Relaxed structures from a DFT study of the Σ49 (9-14)[11-2] symmetric tilt grain boundary in bcc Mo

They can include metastable forms and reference structures, such as a clean host or a free molecule. Learned potentials proposed many of the starting structures, and made any amorphous part.

One form of the boundary (Mo80), relaxed in r2SCAN:
80
Lattice="7.7178 0 0 -2.5726 6.3669 0 0 0 26.0528" pbc="T T T"
Mo 3.149 4.425 0.138
Mo 1.872 1.57 0.484
Mo -1.99 5.07 0.79
Mo 4.43 2.214 1.109
Mo 0.581 5.725 1.428
Mo -0.716 2.866 1.747
Mo 5.715 0.005 2.059
Mo 1.868 3.514 2.398
Mo 0.578 0.663 2.676
Mo 4.402 4.151 2.976
Mo 3.155 1.305 3.383
Mo -0.676 4.814 3.647
Mo 5.694 1.917 3.961
Mo 1.841 5.462 4.303
Mo 0.606 2.647 4.608
Mo 4.494 6.17 4.787
Mo 3.074 3.198 5.333
Mo 1.882 0.306 5.576
Mo 5.633 3.81 5.637
Mo -0.523 1.849 6.805
Mo 3.225 5.514 6.785
Mo 0.633 4.736 6.889
Mo 4.475 1.42 7.263
Mo 5.911 4.375 7.967
Mo 2.021 0.825 8.077
Mo 3.285 3.575 8.408
Mo 7.136 0.147 8.804
Mo 0.717 3 9.026
Mo 1.951 5.85 9.362
Mo 5.843 2.314 9.662
Mo -0.554 5.196 10.012
Mo 3.286 1.686 10.285
Mo 4.538 4.537 10.664
Mo 0.697 1.04 10.959
Mo 1.992 3.893 11.265
Mo 5.838 0.381 11.596
Mo -0.585 3.245 11.906
Mo 0.706 6.104 12.228
Mo 4.561 2.588 12.536
Mo -1.863 5.448 12.86
Mo 1.997 1.942 13.164
Mo 3.273 4.797 13.51
Mo 7.135 1.297 13.817
Mo 0.716 4.153 14.135
Mo 4.564 0.642 14.454
Mo 5.861 3.501 14.773
Mo -0.57 6.362 15.085
Mo 3.277 2.853 15.424
Mo 4.567 5.704 15.702
Mo 0.744 2.216 16.002
Mo 1.99 5.062 16.41
Mo 5.822 1.553 16.673
Mo -0.549 4.45 16.988
Mo 3.304 0.905 17.329
Mo 4.539 3.72 17.635
Mo 0.651 0.197 17.813
Mo 2.071 3.169 18.36
Mo 3.263 6.061 18.603
Mo -0.487 2.556 18.664
Mo 1.92 0.852 19.812
Mo 5.668 4.518 19.831
Mo 4.512 1.631 19.916
Mo 0.67 4.947 20.289
Mo -0.765 1.992 20.994
Mo 3.124 5.542 21.104
Mo 1.861 2.792 21.434
Mo -1.99 6.22 21.831
Mo 4.428 3.367 22.053
Mo 3.194 0.516 22.389
Mo -0.698 4.053 22.688
Mo 5.699 1.171 23.039
Mo 1.859 4.681 23.311
Mo 0.607 1.83 23.691
Mo 4.448 5.327 23.986
Mo 3.153 2.474 24.291
Mo -0.693 5.986 24.623
Mo 5.73 3.121 24.932
Mo 4.439 0.263 25.254
Mo 0.584 3.779 25.563
Mo 7.008 0.919 25.887

One form of the boundary (Mo80), relaxed in r2SCAN:
80
Lattice="7.7178 0 0 -2.5726 6.3669 0 0 0 25.9886" pbc="T T T"
Mo 2.947 1.694 0.146
Mo -0.918 5.188 0.454
Mo 5.52 2.335 0.788
Mo 1.659 5.841 1.1
Mo 0.364 2.976 1.425
Mo 6.804 0.118 1.741
Mo 2.934 3.633 2.048
Mo 1.633 0.769 2.35
Mo 5.515 4.281 2.714
Mo 4.25 1.432 2.985
Mo 0.367 4.92 3.297
Mo 6.823 2.079 3.654
Mo 2.951 5.596 3.995
Mo 1.669 2.737 4.279
Mo -2.273 6.179 4.624
Mo 4.19 3.319 4.935
Mo 2.886 0.48 5.048
Mo -0.881 4.014 5.551
Mo 5.644 1.318 5.934
Mo 1.624 4.999 6.251
Mo 0.514 1.889 6.499
Mo 3.484 1.395 7.292
Mo 4.694 4.185 7.395
Mo -1.079 5.979 7.357
Mo 2.203 3.504 8.186
Mo 6.134 0.044 8.272
Mo -0.499 3.089 8.51
Mo 0.992 5.703 9.094
Mo 4.802 2.212 9.332
Mo -1.691 5.065 9.731
Mo 2.143 1.535 9.944
Mo 3.487 4.423 10.3
Mo -0.368 0.919 10.54
Mo 0.9 3.758 10.939
Mo 4.788 0.27 11.231
Mo 6.056 3.115 11.543
Mo -0.362 5.989 11.886
Mo 3.481 2.464 12.17
Mo 4.765 5.334 12.518
Mo 0.908 1.823 12.825
Mo 2.198 4.673 13.14
Mo 6.063 1.179 13.448
Mo -0.375 4.032 13.782
Mo 3.486 0.526 14.095
Mo 4.781 3.391 14.419
Mo -1.659 6.249 14.736
Mo 2.212 2.733 15.042
Mo 3.512 5.598 15.344
Mo -0.37 2.085 15.708
Mo 0.895 4.934 15.979
Mo 4.778 1.447 16.291
Mo -1.677 4.288 16.648
Mo 2.194 0.771 16.99
Mo 3.476 3.63 17.273
Mo 7.418 0.188 17.618
Mo 0.955 3.047 17.93
Mo 2.259 5.887 18.043
Mo 6.026 2.353 18.545
Mo -0.499 5.049 18.928
Mo 3.521 1.368 19.246
Mo 4.631 4.478 19.493
Mo 1.662 4.971 20.286
Mo 6.224 0.388 20.351
Mo 0.452 2.182 20.389
Mo 2.942 2.862 21.181
Mo -0.989 6.323 21.266
Mo 5.644 3.278 21.504
Mo 4.153 0.664 22.088
Mo 0.343 4.155 22.326
Mo 6.836 1.302 22.726
Mo 3.002 4.832 22.938
Mo 1.659 1.944 23.295
Mo 5.514 5.448 23.534
Mo 4.245 2.609 23.933
Mo 0.357 6.097 24.225
Mo -0.911 3.252 24.537
Mo 5.508 0.378 24.88
Mo 1.664 3.903 25.164
Mo 0.38 1.032 25.512
Mo 4.237 4.544 25.819

One form of the boundary (Mo80), relaxed in r2SCAN:
80
Lattice="7.7178 0 0 -2.5726 6.3669 0 0 0 26.0437" pbc="T T T"
Mo 2.794 3.524 0.175
Mo 1.518 0.671 0.496
Mo 5.367 4.172 0.802
Mo 4.079 1.315 1.124
Mo 0.23 4.827 1.446
Mo 6.639 1.957 1.747
Mo 2.787 5.472 2.069
Mo 1.516 2.612 2.408
Mo -2.36 6.132 2.695
Mo 4.055 3.271 3.014
Mo 2.828 0.422 3.396
Mo -1.035 3.931 3.609
Mo 5.338 1.031 3.98
Mo 1.491 4.525 4.383
Mo 0.231 1.701 4.575
Mo 4.001 5.197 4.903
Mo 2.834 2.35 5.376
Mo -1.033 5.939 5.506
Mo 5.438 3.157 5.626
Mo 1.31 5.949 6.631
Mo 6.534 0.602 6.661
Mo 0.177 3.281 6.751
Mo 4.824 2.246 7.743
Mo -1.556 5.09 7.835
Mo 2.261 1.537 7.954
Mo 3.565 4.543 8.297
Mo -0.191 1.077 8.862
Mo 1.096 3.929 9.026
Mo 4.923 0.319 9.394
Mo 6.226 3.25 9.741
Mo -0.215 6.093 9.98
Mo 3.595 2.59 10.342
Mo 4.898 5.423 10.648
Mo 1.069 1.931 10.968
Mo 2.351 4.787 11.253
Mo 6.189 1.284 11.615
Mo -0.219 4.148 11.919
Mo 3.635 0.635 12.234
Mo 4.913 3.491 12.554
Mo -1.51 6.351 12.867
Mo 2.352 2.843 13.196
Mo 3.627 5.696 13.517
Mo -0.222 2.195 13.824
Mo 1.066 5.052 14.146
Mo 4.915 1.54 14.467
Mo -1.494 4.41 14.769
Mo 2.358 0.895 15.091
Mo 3.63 3.755 15.43
Mo 7.505 0.235 15.717
Mo 1.09 3.095 16.036
Mo 2.317 5.945 16.418
Mo 6.181 2.436 16.631
Mo -0.192 5.336 17.002
Mo 3.654 1.842 17.405
Mo 4.914 4.666 17.597
Mo 1.144 1.17 17.924
Mo 2.311 4.017 18.398
Mo 6.178 0.428 18.528
Mo -0.293 3.21 18.648
Mo 3.835 0.418 19.653
Mo -1.389 5.765 19.683
Mo 4.968 3.086 19.773
Mo 0.322 4.121 20.765
Mo 6.702 1.277 20.857
Mo 2.885 4.83 20.976
Mo 1.58 1.824 21.319
Mo 5.337 5.29 21.883
Mo 4.049 2.438 22.048
Mo 0.222 6.048 22.416
Mo -1.081 3.117 22.763
Mo 5.36 0.274 23.002
Mo 1.55 3.777 23.364
Mo 0.247 0.944 23.67
Mo 4.076 4.436 23.99
Mo 2.794 1.58 24.275
Mo -1.044 5.082 24.636
Mo 5.365 2.218 24.941
Mo 1.511 5.732 25.256
Mo 0.232 2.876 25.576
Mo 6.655 0.016 25.889

One form of the boundary (Mo158), relaxed in r2SCAN:
158
Lattice="12.863 6.3669 0 -2.5726 6.3669 0 0 0 25.6951" pbc="T T T"
Mo 2.967 5.217 0.194
Mo 8.138 11.586 0.247
Mo 1.68 2.367 0.511
Mo 6.87 8.73 0.584
Mo -2.184 5.867 0.842
Mo 5.565 5.872 0.869
Mo 4.258 3.007 1.161
Mo 9.417 9.365 1.242
Mo 0.388 6.523 1.449
Mo 8.152 6.508 1.559
Mo -0.905 3.644 1.808
Mo 6.84 3.663 1.808
Mo 2.949 7.167 2.081
Mo 10.668 7.175 2.159
Mo 1.684 4.306 2.421
Mo 6.859 10.685 2.537
Mo 0.405 1.472 2.729
Mo 5.599 7.828 2.744
Mo 4.269 4.942 3.015
Mo 9.414 11.278 3.105
Mo 2.99 2.113 3.366
Mo 8.171 8.503 3.499
Mo -0.862 5.652 3.617
Mo 6.859 5.634 3.767
Mo 5.565 2.773 4.008
Mo 10.627 9.137 4.203
Mo 1.609 6.206 4.328
Mo 9.341 6.139 4.55
Mo 0.323 3.331 4.655
Mo 4.206 6.871 4.742
Mo 5.535 9.696 4.652
Mo 11.881 6.831 4.794
Mo 3.001 4.045 5.244
Mo 1.859 1.401 5.662
Mo 7.13 7.84 5.766
Mo -1.872 5.181 5.865
Mo 8.377 10.536 5.889
Mo 5.528 5.044 5.955
Mo 1.838 8.279 6.205
Mo -0.401 1.403 6.943
Mo 4.802 7.749 6.948
Mo 2.774 5.968 7.019
Mo 6.04 10.54 7.022
Mo 0.815 4.187 7.077
Mo 9.875 6.962 7.171
Mo 11.056 9.823 7.668
Mo 6.054 3.465 7.845
Mo 7.314 6.314 7.959
Mo -0.338 6.401 7.958
Mo 3.326 3.068 8.2
Mo 8.552 9.142 8.163
Mo 9.858 12.017 8.573
Mo 4.793 5.687 8.767
Mo 0.887 2.193 8.97
Mo 6.069 8.548 8.973
Mo 9.909 5.047 9.154
Mo 2.123 5.045 9.403
Mo 3.378 7.873 9.592
Mo 11.137 7.904 9.555
Mo -0.448 4.409 9.897
Mo 7.334 4.39 9.92
Mo 8.614 7.231 10.15
Mo 0.864 7.271 10.205
Mo 9.872 10.103 10.504
Mo 4.717 3.729 10.587
Mo -1.704 6.603 10.832
Mo 6.029 6.6 10.87
Mo 7.329 9.456 11.13
Mo 2.137 3.092 11.201
Mo 11.179 5.947 11.433
Mo 3.435 5.963 11.548
Mo -0.415 2.445 11.793
Mo 4.729 8.799 11.793
Mo 8.611 5.297 12.076
Mo 0.854 5.313 12.171
Mo 9.895 8.159 12.4
Mo 2.135 8.163 12.482
Mo -1.695 4.652 12.747
Mo 6.021 4.644 12.761
Mo 7.323 7.517 13.041
Mo 2.152 1.148 13.094
Mo 3.421 4.004 13.432
Mo 8.611 10.367 13.358
Mo 4.726 6.861 13.716
Mo 12.474 6.867 13.69
Mo 6.032 9.726 14.008
Mo 0.873 3.368 14.09
Mo 9.902 6.211 14.296
Mo 2.138 6.226 14.406
Mo 3.45 9.071 14.656
Mo 11.196 9.09 14.656
Mo 7.341 5.567 14.929
Mo -0.378 5.558 15.007
Mo 8.607 8.428 15.269
Mo 3.431 2.049 15.384
Mo 4.692 4.906 15.592
Mo 9.885 11.262 15.576
Mo 6.021 7.792 15.863
Mo 0.876 1.455 15.953
Mo 7.301 10.621 16.213
Mo 2.12 4.231 16.346
Mo 11.153 7.082 16.464
Mo 3.431 7.099 16.614
Mo 4.726 9.961 16.856
Mo -0.337 3.597 17.05
Mo 8.681 6.528 17.176
Mo 0.95 6.595 17.397
Mo 4.755 3.038 17.5
Mo 9.968 9.403 17.502
Mo -1.591 5.903 17.642
Mo 6.084 5.863 17.59
Mo 7.29 8.689 18.092
Mo 8.431 11.333 18.51
Mo 3.161 4.894 18.614
Mo 1.913 2.198 18.737
Mo 12.162 7.552 18.713
Mo 4.762 7.69 18.802
Mo 8.452 4.455 19.053
Mo 5.489 4.985 19.796
Mo 10.692 11.33 19.79
Mo 4.25 2.193 19.87
Mo 7.517 6.766 19.866
Mo 9.475 8.546 19.925
Mo 0.415 5.771 20.018
Mo -0.765 2.91 20.516
Mo 4.236 9.269 20.693
Mo 10.628 6.333 20.805
Mo 2.977 6.42 20.807
Mo 1.738 3.591 21.011
Mo 6.964 9.666 21.047
Mo 0.432 0.717 21.421
Mo 5.497 7.047 21.615
Mo 4.221 4.186 21.821
Mo 9.403 10.54 21.817
Mo 0.381 7.686 22.002
Mo 8.167 7.688 22.251
Mo -0.847 4.83 22.402
Mo 6.913 4.861 22.44
Mo 10.738 8.325 22.744
Mo 2.956 8.344 22.768
Mo 1.677 5.502 22.998
Mo 9.427 5.463 23.052
Mo 0.419 2.631 23.352
Mo 5.573 9.005 23.435
Mo 4.261 6.133 23.718
Mo 11.994 6.131 23.68
Mo 2.961 3.278 23.977
Mo 8.153 9.642 24.048
Mo -0.889 6.787 24.28
Mo 6.855 6.771 24.395
Mo 5.562 3.935 24.64
Mo 10.705 10.289 24.64
Mo 1.679 7.437 24.924
Mo 9.437 7.421 25.019
Mo 0.396 4.575 25.248
Mo 8.155 4.571 25.329
Mo 4.269 8.09 25.609
Mo 11.986 8.082 25.594

The cleaved cell (Mo80), relaxed in r2SCAN:
80
Lattice="7.7178 0 0 -2.5726 6.3669 0 0 0 39.0528" pbc="T T F"
Mo 3.25 5.608 7.053
Mo -0.71 2.195 7.291
Mo 0.765 4.977 7.596
Mo 4.646 1.458 7.82
Mo 5.889 4.257 8.082
Mo 2.039 0.751 8.455
Mo 3.284 3.662 8.707
Mo 7.137 0.141 8.99
Mo 0.701 3.002 9.318
Mo 1.976 5.861 9.694
Mo 5.825 2.341 10.007
Mo -0.602 5.204 10.296
Mo 3.254 1.695 10.61
Mo 4.542 4.558 10.933
Mo 0.686 1.056 11.282
Mo 1.976 3.912 11.587
Mo 5.853 0.401 11.903
Mo -0.586 3.267 12.217
Mo 0.702 6.122 12.538
Mo 4.554 2.61 12.859
Mo -1.858 5.465 13.169
Mo 1.992 1.952 13.482
Mo 3.27 4.808 13.815
Mo 7.123 1.307 14.128
Mo 0.709 4.158 14.45
Mo 4.559 0.65 14.764
Mo 5.855 3.508 15.082
Mo 1.994 0.005 15.39
Mo 3.272 2.864 15.739
Mo 4.564 5.711 16.01
Mo 0.739 2.227 16.313
Mo 1.982 5.073 16.724
Mo 5.817 1.562 16.983
Mo -0.556 4.455 17.304
Mo 3.298 0.913 17.645
Mo 4.537 3.728 17.946
Mo 0.644 0.201 18.12
Mo 2.072 3.172 18.682
Mo 3.258 6.057 18.906
Mo -0.491 2.555 18.976
Mo 1.92 0.829 20.122
Mo 5.667 4.497 20.145
Mo 4.51 1.614 20.226
Mo 0.672 4.925 20.609
Mo -0.764 1.96 21.301
Mo 3.126 5.512 21.405
Mo 1.864 2.766 21.742
Mo -1.982 6.194 22.143
Mo 4.437 3.341 22.364
Mo 3.202 0.489 22.699
Mo -0.694 4.023 23.001
Mo 5.702 1.14 23.349
Mo 1.861 4.65 23.625
Mo 0.608 1.793 24.002
Mo 4.447 5.294 24.294
Mo 3.156 2.44 24.6
Mo -0.691 5.957 24.932
Mo 5.736 3.094 25.247
Mo 4.447 0.233 25.568
Mo 0.593 3.751 25.872
Mo 7.012 0.892 26.197
Mo 3.159 4.4 26.506
Mo 1.871 1.54 26.84
Mo -1.986 5.044 27.148
Mo 4.428 2.19 27.465
Mo 0.573 5.7 27.773
Mo -0.717 2.838 28.119
Mo 3.137 6.341 28.446
Mo 1.851 3.486 28.754
Mo 0.565 0.619 29.047
Mo 4.43 4.139 29.358
Mo 3.157 1.279 29.733
Mo -0.7 4.784 30.063
Mo 5.739 1.94 30.346
Mo 1.92 5.394 30.598
Mo 0.625 2.532 30.971
Mo 4.527 6.101 31.237
Mo 3.219 3.251 31.454
Mo 1.739 0.472 31.762
Mo 5.702 3.888 32

The cleaved cell (Mo80, net moment 0.4 μB), relaxed in r2SCAN:
80
Lattice="7.7178 0 0 -2.5726 6.3669 0 0 0 39.0528" pbc="T T F"
Mo 1.959 0.731 6.916
Mo 3.161 3.684 7.155
Mo 7.213 0.101 7.454
Mo 0.803 2.953 7.685
Mo 2.046 5.751 7.951
Mo 5.906 2.242 8.318
Mo -0.562 5.157 8.571
Mo 3.293 1.637 8.856
Mo 4.573 4.497 9.181
Mo 0.703 0.989 9.562
Mo 1.979 3.838 9.869
Mo 5.845 0.334 10.157
Mo -0.591 3.192 10.473
Mo 0.698 6.054 10.799
Mo 4.553 2.551 11.146
Mo -1.872 5.408 11.451
Mo 2.012 1.897 11.763
Mo 3.286 4.76 12.089
Mo 7.143 1.259 12.4
Mo 0.721 4.114 12.715
Mo 4.59 0.6 13.034
Mo 5.875 3.459 13.35
Mo -0.558 6.321 13.663
Mo 3.28 2.815 14.011
Mo 4.579 5.658 14.287
Mo 0.75 2.173 14.582
Mo 1.997 5.024 14.994
Mo 5.826 1.516 15.251
Mo -0.54 4.413 15.565
Mo 3.318 0.869 15.913
Mo 4.552 3.688 16.214
Mo 0.665 0.165 16.396
Mo 2.079 3.146 16.942
Mo -0.473 2.53 17.244
Mo 3.272 6.039 17.182
Mo 1.923 0.855 18.391
Mo 5.669 4.512 18.41
Mo 4.522 1.623 18.503
Mo 0.673 4.945 18.862
Mo -0.76 2.009 19.578
Mo 3.123 5.549 19.684
Mo 1.864 2.798 20.015
Mo -1.99 6.226 20.403
Mo 4.431 3.372 20.622
Mo 3.194 0.528 20.966
Mo -0.696 4.066 21.268
Mo 5.702 1.181 21.619
Mo 1.861 4.695 21.886
Mo 0.612 1.844 22.267
Mo 4.451 5.346 22.562
Mo 3.16 2.494 22.87
Mo -0.693 6.001 23.204
Mo 5.734 3.139 23.502
Mo 4.44 0.279 23.834
Mo 0.581 3.79 24.14
Mo 7.005 0.939 24.466
Mo 3.157 4.434 24.774
Mo 1.868 1.582 25.102
Mo -1.985 5.091 25.421
Mo 4.435 2.241 25.743
Mo 0.596 5.754 26.057
Mo -0.7 2.894 26.374
Mo 5.734 0.032 26.689
Mo 1.859 3.548 27.01
Mo 0.589 0.683 27.321
Mo 4.428 4.183 27.653
Mo 3.143 1.331 27.964
Mo -0.722 4.839 28.293
Mo 5.712 1.973 28.59
Mo 1.848 5.492 28.92
Mo 0.579 2.627 29.259
Mo 4.423 6.134 29.531
Mo 3.168 3.288 29.894
Mo 1.875 0.406 30.22
Mo 5.748 3.957 30.562
Mo 4.546 1.073 30.762
Mo 0.632 4.614 31.045
Mo -0.674 1.7 31.321
Mo 3.193 5.254 31.586
Mo -2.029 5.891 32.137
